Relaxed structures: Pm-3m AuZn(110) on F-43m CdTe(110)

2 cells of AuZn(110) on 1 of CdTe(110), with [1-10] along [1-10]; the film is strained by +3.9% and +3.9% in the plane and −3.7% along its normal. The learned potential PET-MAD placed the film on the substrate, for up to three pairs of terminations. DFT then relaxed up to 6 Å on each side of the interface, with the rest of the substrate held and the rest of the film rigid, and the same atoms of each slab alone.

The interface (12 Au, 10 Cd, 10 Te and 12 Zn atoms), relaxed in r2SCAN+rVV10:
44
Lattice="4.6152 0 0 0 6.5269 0 0 0 48" pbc="T T F"
Te 4.613 5.041 7.056
Cd 2.304 3.733 7.863
Cd 4.614 6.459 9.476
Te 2.305 1.579 9.605
Cd 2.308 3.264 11.867
Te 0 4.895 11.867
Cd 0 0 14.175
Te 2.308 1.632 14.175
Cd 2.308 3.264 16.482
Te 0 4.895 16.482
Cd 0 0 18.79
Te 2.308 1.632 18.79
Cd 2.308 3.264 21.098
Te 0 4.895 21.098
Cd 0 0 23.405
Te 2.308 1.632 23.405
Cd 2.319 3.305 25.667
Te 0.005 4.916 25.73
Te 2.304 1.592 27.922
Cd 0.009 6.25 28.223
Zn 1.73 2.997 30.179
Au 4.126 4.49 30.317
Zn 1.843 5.849 30.371
Au 4.015 1.447 30.503
Au 1.8 1.152 32.291
Zn 4.347 2.953 32.537
Zn 4.172 6.175 32.462
Au 2.068 4.389 32.568
Au 0.005 1.238 34.602
Zn 2.336 2.73 34.567
Au 4.599 4.566 34.606
Zn 2.304 6.207 34.552
Au 2.088 1.236 36.712
Zn 4.395 2.867 36.712
Au 2.088 4.499 36.712
Zn 4.395 6.131 36.712
Au 4.397 1.237 38.806
Zn 2.084 2.867 38.838
Au 4.397 4.5 38.806
Zn 2.084 6.131 38.838
Au 2.086 1.234 40.914
Au 2.086 4.498 40.914
Zn 4.391 2.866 40.98
Zn 4.391 6.13 40.98

The strained slab of Pm-3m AuZn(110) alone (12 Au and 12 Zn atoms), relaxed in r2SCAN+rVV10:
24
Lattice="4.6152 0 0 0 6.5269 0 0 0 24" pbc="T T F"
Zn 2.164 2.924 6.644
Au 4.547 4.478 6.711
Zn 2.229 6.046 6.705
Au 4.361 1.313 6.76
Au 2.051 1.243 8.792
Zn 4.421 2.9 8.84
Zn 4.426 6.124 8.766
Au 2.155 4.479 8.909
Au 4.334 1.224 10.912
Zn 2.039 2.83 10.976
Au 4.421 4.531 10.95
Zn 2.048 6.166 10.959
Au 2.335 1.239 13.067
Zn 0.028 2.871 13.067
Au 2.335 4.503 13.067
Zn 0.028 6.134 13.067
Au 0.029 1.241 15.161
Zn 2.331 2.871 15.192
Au 0.029 4.504 15.161
Zn 2.331 6.134 15.192
Au 2.333 1.238 17.269
Zn 0.024 2.87 17.335
Au 2.333 4.502 17.269
Zn 0.024 6.133 17.335
